Relaxed point defects in MgO2 (Pa-3)

Each is one defect in a periodic cell, named by the atoms that it adds and removes. Nearby atoms may have rearranged, and its site needn't be the most stable one. Unless it was free, the lattice is the bulk crystal's, which may come from another functional.

Li in place of one Mg atom (LiMg31O64, charge -1), relaxed in HSE06:
96
Lattice="9.6685 0 0 0 9.6685 0 0 0 9.6685" pbc="T T T"
Li 0.001 0.001 0
Mg 2.391 7.282 0.002
Mg 7.28 7.278 0.001
O 4.412 2.003 0.421
O 9.242 2.039 0.423
O 2.847 4.398 0.42
O 7.664 4.406 0.413
O 4.403 6.823 0.419
O 9.243 6.793 0.422
O 2.877 9.243 0.423
O 7.632 9.242 0.424
O 2.005 2.003 2.001
O 6.825 2.001 1.997
O 0.425 4.41 2.001
O 5.26 4.411 1.995
O 2 6.823 1.999
O 6.821 6.822 1.994
O 0.427 9.241 2.035
O 5.262 9.252 2.002
Mg 7.283 0.004 2.387
Mg 4.834 2.411 2.41
Mg 9.666 2.389 2.387
Mg 2.415 4.833 2.408
Mg 7.261 4.835 2.405
Mg 4.834 7.26 2.405
Mg 9.664 7.278 2.383
Mg 2.391 9.664 2.386
O 4.4 0.423 2.843
O 2.851 2.85 2.848
O 7.672 2.848 2.844
O 4.412 5.26 2.839
O 9.248 5.265 2.843
O 2.847 7.672 2.845
O 7.667 7.669 2.842
O 9.245 0.426 2.874
O 2.004 0.424 4.408
O 6.824 0.422 4.4
O 0.424 2.846 4.396
O 5.262 2.842 4.407
O 1.999 5.258 4.409
O 6.827 5.257 4.404
O 0.417 7.663 4.404
O 5.258 7.67 4.406
Mg 0.001 -0.001 4.832
Mg 4.835 -0.001 4.832
Mg 2.412 2.414 4.831
Mg 7.262 2.408 4.831
Mg 0.001 4.834 4.832
Mg 4.835 4.835 4.832
Mg 2.409 7.26 4.832
Mg 7.258 7.254 4.832
O 4.413 1.998 5.255
O 9.253 2.005 5.258
O 2.844 4.41 5.258
O 7.672 4.409 5.253
O 4.408 6.826 5.254
O 9.246 6.823 5.266
O 2.846 9.247 5.262
O 7.666 9.245 5.254
O 2.002 1.999 6.821
O 6.823 1.996 6.818
O 0.422 4.402 6.82
O 5.258 4.406 6.822
O 1.998 6.82 6.819
O 6.819 6.817 6.815
O 0.426 9.242 6.79
O 5.27 9.245 6.82
Mg 7.279 0.003 7.277
Mg 0.005 2.389 7.28
Mg 4.835 2.407 7.257
Mg 2.409 4.834 7.257
Mg 7.254 4.835 7.254
Mg 0.004 7.279 7.276
Mg 4.836 7.256 7.252
Mg 2.386 9.663 7.276
O 9.243 0.427 7.628
O 4.408 0.416 7.661
O 2.848 2.846 7.669
O 7.669 2.845 7.664
O 4.41 5.255 7.667
O 9.245 5.256 7.662
O 2.845 7.667 7.666
O 7.665 7.664 7.662
O 2.038 0.426 9.239
O 6.793 0.425 9.24
O 5.267 2.845 9.243
O 0.428 2.876 9.24
O 2.005 5.261 9.25
O 6.823 5.268 9.243
O 0.429 7.629 9.239
O 5.258 7.664 9.242
Mg 4.835 -0.001 9.666
Mg 2.39 2.39 9.663
Mg 7.279 2.385 9.661
Mg 0.001 4.835 9.666
Mg 4.835 4.834 9.665

Li in place of one Mg atom (LiMg31O64, atomic moments summing to 0.8 μB), relaxed in HSE06:
96
Lattice="9.6685 0 0 0 9.6685 0 0 0 9.6685" pbc="T T T"
Mg 2.403 2.515 0.035
Li 9.466 9.621 0.029
O 4.394 1.979 0.419
O 9.259 2.011 0.428
O 2.864 4.44 0.439
O 7.664 4.412 0.418
O 4.388 6.845 0.41
O 9.254 6.807 0.412
O 7.604 9.224 0.439
O 2.752 9.263 0.406
O 2.002 1.997 1.992
O 6.822 1.994 1.991
O 0.429 4.411 1.993
O 5.253 4.416 1.991
O 1.997 6.838 1.974
O 6.82 6.824 1.985
O 0.439 9.249 2.014
O 5.227 9.262 1.976
Mg 7.273 0.005 2.405
Mg 4.838 2.42 2.417
Mg 9.66 2.399 2.398
Mg 2.41 4.846 2.429
Mg 7.258 4.837 2.412
Mg 4.835 7.257 2.407
Mg 9.662 7.277 2.384
Mg 2.37 0.025 2.503
O 4.383 0.431 2.834
O 2.846 2.847 2.841
O 7.667 2.843 2.839
O 4.408 5.264 2.84
O 9.252 5.265 2.836
O 2.84 7.694 2.816
O 7.664 7.674 2.832
O 9.254 0.424 2.862
O 1.987 0.44 4.448
O 6.828 0.425 4.399
O 0.427 2.838 4.403
O 5.257 2.836 4.413
O 1.994 5.254 4.414
O 6.827 5.256 4.404
O 0.425 7.668 4.398
O 5.26 7.675 4.402
Mg 4.855 0.003 4.824
Mg 2.413 2.432 4.843
Mg 7.26 2.415 4.834
Mg 4.843 4.834 4.832
Mg 9.663 4.831 4.83
Mg 2.41 7.238 4.816
Mg 7.26 7.246 4.826
Mg 9.649 9.663 4.836
O 4.407 6.832 5.247
O 2.864 9.228 5.22
O 4.406 1.991 5.26
O 9.251 1.998 5.262
O 2.85 4.411 5.253
O 7.673 4.408 5.251
O 9.252 6.827 5.258
O 7.663 9.239 5.25
O 2.01 1.974 6.846
O 6.829 1.988 6.826
O 0.428 4.395 6.819
O 5.256 4.406 6.828
O 2.002 6.822 6.821
O 6.824 6.82 6.816
O 0.439 9.232 6.798
O 5.259 9.247 6.832
Mg 2.416 4.819 7.236
Mg 7.259 4.832 7.244
Mg 4.841 7.247 7.241
Mg 2.411 9.631 7.15
Mg 7.297 0.001 7.252
Mg 0.004 2.389 7.277
Mg 4.842 2.408 7.254
Mg 0.001 7.266 7.266
O 4.394 0.408 7.683
O 9.276 0.412 7.659
O 2.851 2.823 7.695
O 7.673 2.842 7.669
O 9.253 5.25 7.664
O 4.407 5.254 7.674
O 2.845 7.674 7.671
O 7.668 7.668 7.664
O 2.147 0.422 9.24
O 6.855 0.444 9.218
O 0.44 2.855 9.249
O 1.992 5.221 9.229
O 6.826 5.264 9.236
O 0.443 7.648 9.234
O 5.239 7.689 9.236
O 5.256 2.826 9.251
Mg 4.962 0.025 9.647
Mg 2.383 7.165 9.631
Mg 7.293 2.409 9.668
Mg 4.855 4.841 9.665
Mg 9.651 4.826 9.665
Mg 7.272 7.256 9.661

Li in place of one Mg atom (LiMg31O64, charge +1, atomic moments summing to 1.8 μB), loosely relaxed in HSE06:
96
Lattice="9.6685 0 0 0 9.6685 0 0 0 9.6685" pbc="T T T"
Li 0.001 0.005 0.009
Mg 2.435 2.434 0.018
Mg 2.431 7.235 0.004
O 4.419 1.985 0.424
O 9.263 2.016 0.404
O 2.839 4.422 0.427
O 7.686 4.419 0.418
O 4.415 6.832 0.419
O 9.246 6.849 0.41
O 2.821 9.254 0.421
O 7.652 9.258 0.4
O 1.997 1.997 1.993
O 6.839 1.992 1.981
O 0.428 4.42 1.982
O 5.261 4.413 1.987
O 1.985 6.839 1.988
O 6.834 6.835 1.975
O 5.252 9.248 1.98
O 0.41 9.26 2.013
Mg 2.429 0.02 2.435
Mg 7.24 0.007 2.426
Mg 0.019 2.433 2.428
Mg 4.843 2.425 2.42
Mg 2.424 4.842 2.423
Mg 7.251 4.835 2.415
Mg 9.667 7.244 2.433
Mg 4.835 7.251 2.415
O 4.42 0.43 2.836
O 9.254 0.425 2.82
O 2.844 2.844 2.841
O 7.688 2.837 2.83
O 4.416 5.261 2.837
O 9.247 5.257 2.833
O 2.834 7.689 2.833
O 7.678 7.685 2.825
O 1.985 0.428 4.418
O 6.832 0.421 4.412
O 0.43 2.838 4.418
O 5.261 2.839 4.412
O 1.991 5.261 4.411
O 6.83 5.253 4.406
O 0.423 7.685 4.417
O 5.257 7.677 4.405
Mg -0.001 0.001 4.824
Mg 4.835 0 4.831
Mg 2.426 2.424 4.839
Mg 7.252 2.418 4.83
Mg 0.001 4.833 4.831
Mg 4.835 4.833 4.831
Mg 2.419 7.25 4.832
Mg 7.244 7.245 4.822
O 9.238 6.829 5.245
O 7.685 9.24 5.248
O 4.413 1.99 5.258
O 9.248 1.983 5.251
O 2.841 4.415 5.257
O 7.679 4.408 5.252
O 4.409 6.829 5.25
O 2.838 9.245 5.253
O 1.993 1.982 6.837
O 6.838 1.977 6.83
O 0.424 4.415 6.829
O 5.254 4.408 6.826
O 1.979 6.833 6.834
O 6.826 6.824 6.822
O 0.414 9.243 6.845
O 5.247 9.237 6.826
Mg 0.008 2.431 7.235
Mg 4.837 2.417 7.247
Mg 2.42 4.833 7.248
Mg 7.246 4.824 7.24
Mg 4.826 7.243 7.242
Mg 9.646 7.227 7.23
Mg 7.233 9.646 7.228
Mg 2.437 9.664 7.236
O 9.263 0.4 7.649
O 4.419 0.421 7.683
O 2.837 2.832 7.686
O 7.686 2.827 7.674
O 9.242 5.249 7.682
O 4.409 5.255 7.675
O 2.828 7.677 7.683
O 7.673 7.672 7.67
O 6.849 0.413 9.24
O 0.426 2.821 9.25
O 5.257 2.836 9.243
O 6.83 5.248 9.235
O 1.983 5.252 9.244
O 5.249 7.684 9.237
O 2.019 0.407 9.259
O 0.404 7.65 9.256
Mg 7.229 7.235 9.644
Mg 4.836 0.001 9.667
Mg 7.243 2.433 9.662
Mg 0.001 4.828 9.666
Mg 4.835 4.833 9.666
